Relaxed crystal structures

Sm2SiO4Te (P21/c), relaxed in r2SCAN:
{"group": "P2_1/c", "cell": {"a": 9.79, "b": 6.36, "c": 8.643, "beta": 95.09}, "sites": [["Sm", "4e", 0.1055, 0.1525, 0.1947], ["Sm", "4e", 0.3448, 0.6964, 0.3355], ["Si", "4e", 0.1242, 0.6911, 0.0563], ["O", "4e", 0.0217, 0.1935, 0.9227], ["O", "4e", 0.1241, 0.6343, 0.8736], ["O", "4e", 0.1562, 0.5089, 0.1837], ["O", "4e", 0.2476, 0.6368, 0.5906], ["Te", "4e", 0.4083, 0.2147, 0.3815]]}

Sm2SiO4Te (Pbcm), relaxed in r2SCAN:
{"group": "Pbcm", "cell": {"a": 6.239, "b": 7.131, "c": 11.138}, "sites": [["Sm", "4d", 0.112, 0.463, 0.25], ["Sm", "4c", 0.6113, 0.25, 0], ["Si", "4c", 0.1126, 0.25, 0], ["O", "8e", 0.9492, 0.2324, 0.1159], ["O", "8e", 0.2692, 0.4246, 0.0352], ["Te", "4d", 0.5963, 0.5827, 0.25]]}

Li2PdSiO4 (P4/nmm), relaxed in r2SCAN:
{"group": "P4/nmm", "origin": 2, "cell": {"a": 6.537, "c": 4.317}, "sites": [["Li", "4e", 0, 0, 0.5], ["Si", "2a", 0.75, 0.25, 0], ["Pd", "2c", 0.25, 0.25, 0.1636], ["O", "8i", 0.25, 0.5527, 0.2317]]}

Li2ZnSiO4 (I-42m), relaxed in r2SCAN:
{"group": "I-42m", "cell": {"a": 4.308, "c": 8.616}, "sites": [["Li", "4d", 0, 0.5, 0.25], ["Zn", "2b", 0, 0, 0.5], ["Si", "2a", 0, 0, 0], ["O", "8i", 0.2174, 0.2174, 0.1124]]}

Li2CdSiO4 (Pnma), relaxed in r2SCAN:
{"group": "Pmnb", "cell": {"a": 6.497, "b": 10.642, "c": 5.102}, "sites": [["Li", "8d", 0.0001, 0.088, 0.6719], ["Cd", "4c", 0.25, 0.1608, 0.172], ["Si", "4c", 0.25, 0.3423, 0.6661], ["O", "4c", 0.25, 0.3553, 0.3464], ["O", "4c", 0.25, 0.1913, 0.7404], ["O", "8d", 0.0471, 0.4105, 0.791]]}

Ag2BeSiO4 (C222), relaxed in r2SCAN:
{"group": "C222", "cell": {"a": 3.981, "b": 11.866, "c": 3.979}, "sites": [["Ag", "4k", 0.25, 0.25, 0.2498], ["Be", "2c", 0.5, 0, 0.5], ["Si", "2a", 0, 0, 0], ["O", "8l", 0.2474, 0.0738, 0.2476]]}

Cu2BeSiO4 (C222), relaxed in r2SCAN:
{"group": "C222", "cell": {"a": 3.923, "b": 10.94, "c": 3.922}, "sites": [["Cu", "4k", 0.25, 0.25, 0.2501], ["Be", "2c", 0.5, 0, 0.5], ["Si", "2a", 0, 0, 0], ["O", "8l", 0.2483, 0.0812, 0.2486]]}

Ag2ZnSiO4 (C222), relaxed in r2SCAN:
{"group": "C222", "cell": {"a": 4.328, "b": 12.063, "c": 4.284}, "sites": [["Ag", "4k", 0.25, 0.25, 0.2318], ["Zn", "2c", 0.5, 0, 0.5], ["Si", "2a", 0, 0, 0], ["O", "8l", 0.218, 0.0783, 0.2205]]}

Ag2ZnSiO4 (P2/c), relaxed in r2SCAN:
{"group": "P2/c", "cell": {"a": 4.316, "b": 4.316, "c": 11.669, "beta": 99.69}, "sites": [["Ag", "2a", 0, 0, 0], ["Ag", "2b", 0.5, 0.5, 0], ["Zn", "2f", 0.5, 0.1125, 0.25], ["Si", "2e", 0, 0.6141, 0.25], ["O", "4g", 0.8161, 0.8297, 0.3325], ["O", "4g", 0.2537, 0.3924, 0.3321]]}

ZnAu2SiO4 (P42/nnm), relaxed in r2SCAN:
{"group": "P4_2/nnm", "origin": 2, "cell": {"a": 4.339, "c": 11.869}, "sites": [["Zn", "2a", 0.25, 0.75, 0.25], ["Au", "4e", 0, 0, 0.5], ["Si", "2b", 0.75, 0.25, 0.25], ["O", "8m", 0.0309, 0.9691, 0.672]]}

Ag2ZnSiO4 (P42/nnm), relaxed in r2SCAN:
{"group": "P4_2/nnm", "origin": 2, "cell": {"a": 4.303, "c": 12.05}, "sites": [["Zn", "2a", 0.25, 0.75, 0.25], ["Ag", "4e", 0, 0, 0.5], ["Si", "2b", 0.75, 0.25, 0.25], ["O", "8m", 0.031, 0.969, 0.6715]]}
